Relaxed crystal structures

Cs5NiO4 (Pbca), relaxed in r2SCAN+U:
{"group": "Pbca", "cell": {"a": 13.572, "b": 10.863, "c": 14.949}, "sites": [["Ni", "8c", 0.1498, 0.0676, 0.1246], ["O", "8c", 0.1, -0.0644, 0.1921], ["O", "8c", 0.2284, 0.0065, 0.0293], ["O", "8c", 0.0473, 0.1657, 0.0786], ["O", "8c", 0.2316, 0.156, 0.2042], ["Cs", "8c", 0.1482, 0.3892, 0.1584], ["Cs", "8c", 0.3445, 0.2538, 0.0319], ["Cs", "8c", 0.1532, 0.047, 0.3544], ["Cs", "8c", 0.083, 0.4136, 0.4083], ["Cs", "8c", 0.4237, 0.2056, 0.2667]]}

Cs5NiO4 (Pbca), relaxed in r2SCAN+U:
{"group": "Pbca", "cell": {"a": 13.678, "b": 10.787, "c": 14.413}, "sites": [["Ni", "8c", 0.1136, 0.0869, 0.1704], ["O", "8c", 0.0093, 0.066, 0.2541], ["O", "8c", 0.1424, -0.0648, 0.112], ["O", "8c", 0.0832, 0.1988, 0.0741], ["O", "8c", 0.2218, 0.1481, 0.2393], ["Cs", "8c", 0.1606, 0.4101, 0.191], ["Cs", "8c", 0.3104, 0.1997, 0.0609], ["Cs", "8c", 0.1162, 0.1232, 0.4059], ["Cs", "8c", 0.0975, 0.487, 0.4272], ["Cs", "8c", 0.4071, 0.2889, 0.2909]]}

Na5NiO4 (Pbca), relaxed in r2SCAN:
{"group": "Pbca", "cell": {"a": 10.826, "b": 9.426, "c": 10.952}, "sites": [["Ni", "8c", 0.1067, 0.0366, 0.2364], ["O", "8c", -0.0182, -0.0033, 0.3456], ["O", "8c", 0.1605, -0.1266, 0.1561], ["O", "8c", 0.0772, 0.1553, 0.1003], ["O", "8c", 0.2354, 0.1177, 0.33], ["Na", "8c", 0.1561, 0.3447, 0.2462], ["Na", "8c", 0.3098, 0.1385, 0.1258], ["Na", "8c", 0.0945, 0.1357, 0.488], ["Na", "8c", 0.1169, 0.5401, 0.4725], ["Na", "8c", 0.4101, 0.2654, 0.3244]]}

Rb5NiO4 (Pbca), relaxed in r2SCAN+U:
{"group": "Pbca", "cell": {"a": 13.106, "b": 10.589, "c": 12.805}, "sites": [["Ni", "8c", 0.1128, 0.0494, 0.204], ["O", "8c", -0.0044, 0.0369, 0.2883], ["O", "8c", 0.146, -0.1023, 0.1346], ["O", "8c", 0.0956, 0.1687, 0.0956], ["O", "8c", 0.2248, 0.0993, 0.2899], ["Rb", "8c", 0.1733, 0.3622, 0.232], ["Rb", "8c", 0.3171, 0.1464, 0.1005], ["Rb", "8c", 0.1011, 0.1379, 0.4531], ["Rb", "8c", 0.107, 0.5189, 0.4406], ["Rb", "8c", 0.4264, 0.2763, 0.3073]]}

Cs5NiO4 (P21/c), relaxed in r2SCAN+U:
{"group": "P2_1/c", "cell": {"a": 11.285, "b": 12.77, "c": 7.299, "beta": 98.69}, "sites": [["Cs", "4e", 0.0083, 0.1332, 0.427], ["Cs", "4e", 0.1342, 0.0706, 0.9521], ["Cs", "4e", 0.264, 0.7058, 0.5196], ["Cs", "4e", 0.3515, 0.1772, 0.6619], ["Cs", "4e", 0.49, 0.5741, 0.2423], ["Ni", "4e", 0.2472, 0.5304, 0.8873], ["O", "4e", 0.1102, 0.5886, 0.7461], ["O", "4e", 0.2259, 0.5292, 0.1388], ["O", "4e", 0.2631, 0.3883, 0.8145], ["O", "4e", 0.3874, 0.6061, 0.8563]]}

Cs3NiO3 (Pbca), relaxed in r2SCAN+U:
{"group": "Pbca", "cell": {"a": 11.857, "b": 7.85, "c": 13.878}, "sites": [["Cs", "8c", 0.2604, 0.1225, -0.0177], ["Cs", "8c", 0.2442, -0.1252, 0.2154], ["Cs", "8c", -0.0196, 0.6268, 0.1524], ["Ni", "8c", -0.015, 0.1162, 0.0757], ["O", "8c", 0.0756, 0.3029, 0.0834], ["O", "8c", -0.1337, 0.108, 0.1611], ["O", "8c", 0.0724, -0.087, 0.0567]]}

Cs3NiO3 (P21/c), relaxed in r2SCAN+U:
{"group": "P2_1/a", "cell": {"a": 8.174, "b": 11.633, "c": 13.919, "beta": 90.48}, "sites": [["Cs", "4e", 0.1426, 0.2573, 0.0398], ["Cs", "4e", -0.1294, 0.3425, 0.2764], ["Cs", "4e", 0.6379, -0.0653, 0.1184], ["Cs", "4e", 0.4735, 0.2783, 0.5094], ["Cs", "4e", 0.6716, 0.1841, 0.734], ["Cs", "4e", 0.0411, -0.0158, 0.7133], ["Ni", "4e", 0.1038, -0.0455, 0.0671], ["Ni", "4e", 0.3824, -0.0067, 0.5718], ["O", "4e", 0.2988, 0.0206, 0.0985], ["O", "4e", 0.0495, -0.1777, 0.1295], ["O", "4e", -0.0733, 0.0645, 0.0707], ["O", "4e", 0.2973, 0.1174, 0.6335], ["O", "4e", 0.3136, -0.1417, 0.6285], ["O", "4e", 0.623, 0.0019, 0.5656]]}

Rb3NiO3 (P21/c), relaxed in r2SCAN+U:
{"group": "P2_1/a", "cell": {"a": 7.598, "b": 11.115, "c": 13.271, "beta": 92.89}, "sites": [["Rb", "4e", 0.1256, 0.2756, 0.032], ["Rb", "4e", -0.1193, 0.331, 0.2685], ["Rb", "4e", 0.6686, -0.0746, 0.1277], ["Rb", "4e", 0.482, 0.2728, 0.5055], ["Rb", "4e", 0.64, 0.179, 0.7319], ["Rb", "4e", 0.0075, -0.01, 0.702], ["Ni", "4e", 0.1161, -0.0399, 0.071], ["Ni", "4e", 0.3715, -0.005, 0.5719], ["O", "4e", 0.33, 0.0281, 0.0974], ["O", "4e", 0.0578, -0.1736, 0.1412], ["O", "4e", -0.0703, 0.0758, 0.0729], ["O", "4e", 0.2797, 0.1257, 0.6322], ["O", "4e", 0.2949, -0.1437, 0.6315], ["O", "4e", 0.6325, 0.0005, 0.5726]]}
